Relaxed crystal structures

Pt3Pb2Se2 (R-3m), relaxed in r2SCAN:
{"group": "R-3m", "cell": {"a": 6.184, "c": 14.337}, "sites": [["Pt", "9d", 0.5, 0, 0.5], ["Pb", "3a", 0, 0, 0], ["Pb", "3b", 0, 0, 0.5], ["Se", "6c", 0, 0, 0.2823]]}

Ni3Ga2Se2 (R-3m), relaxed in r2SCAN:
{"group": "R-3m", "cell": {"a": 5.186, "c": 13.754}, "sites": [["Ni", "9d", 0.5, 0, 0.5], ["Ga", "3a", 0, 0, 0], ["Ga", "3b", 0, 0, 0.5], ["Se", "6c", 0, 0, 0.2904]]}

Ni3InAlSe2 (R-3m), relaxed in r2SCAN:
{"group": "R-3m", "cell": {"a": 5.228, "c": 14.134}, "sites": [["Ni", "9d", 0.5, 0, 0.5], ["In", "3a", 0, 0, 0], ["Al", "3b", 0, 0, 0.5], ["Se", "6c", 0, 0, 0.2866]]}

Ni3InAlSe2 (R-3m), relaxed in r2SCAN:
{"group": "R-3m", "cell": {"a": 5.345, "c": 13.715}, "sites": [["Ni", "9d", 0.5, 0, 0.5], ["Al", "3a", 0, 0, 0], ["In", "3b", 0, 0, 0.5], ["Se", "6c", 0, 0, 0.2863]]}

In4Se3 (R-3m), relaxed in r2SCAN:
{"group": "R-3m", "cell": {"a": 7.602, "c": 12.991}, "sites": [["Se", "9d", 0.5, 0, 0.5], ["In", "3a", 0, 0, 0], ["In", "3b", 0, 0, 0.5], ["In", "6c", 0, 0, 0.2806]]}

Ni3InGaSe2 (R-3m), relaxed in r2SCAN:
{"group": "R-3m", "cell": {"a": 5.211, "c": 14.332}, "sites": [["Ni", "9d", 0.5, 0, 0.5], ["In", "3a", 0, 0, 0], ["Ga", "3b", 0, 0, 0.5], ["Se", "6c", 0, 0, 0.2862]]}

MgNi3InSe2 (R-3m), relaxed in r2SCAN:
{"group": "R-3m", "cell": {"a": 5.241, "c": 14.985}, "sites": [["Ni", "9d", 0.5, 0, 0.5], ["Mg", "3a", 0, 0, 0], ["In", "3b", 0, 0, 0.5], ["Se", "6c", 0, 0, 0.2807]]}

MgNi3GeSe2 (R-3m), relaxed in r2SCAN:
{"group": "R-3m", "cell": {"a": 4.966, "c": 15.633}, "sites": [["Ni", "9d", 0.5, 0, 0.5], ["Mg", "3a", 0, 0, 0], ["Ge", "3b", 0, 0, 0.5], ["Se", "6c", 0, 0, 0.2832]]}

V3Sn2Se2 (C2), relaxed in r2SCAN:
{"group": "C2", "cell": {"a": 9.832, "b": 5.659, "c": 5.938, "beta": 123.69}, "sites": [["V", "2a", 0, 0, 0], ["V", "4c", 0.241, 0.2287, 0.992], ["Sn", "2a", 0, 0.4911, 0], ["Sn", "2b", 0, 0.9598, 0.5], ["Se", "4c", 0.2075, 0.4805, 0.621]]}

V3Sn2Se2 (R-3m), no spin, relaxed in r2SCAN:
{"group": "R-3m", "cell": {"a": 5.527, "c": 14.869}, "sites": [["V", "9d", 0.5, 0, 0.5], ["Sn", "3a", 0, 0, 0], ["Sn", "3b", 0, 0, 0.5], ["Se", "6c", 0, 0, 0.2898]]}
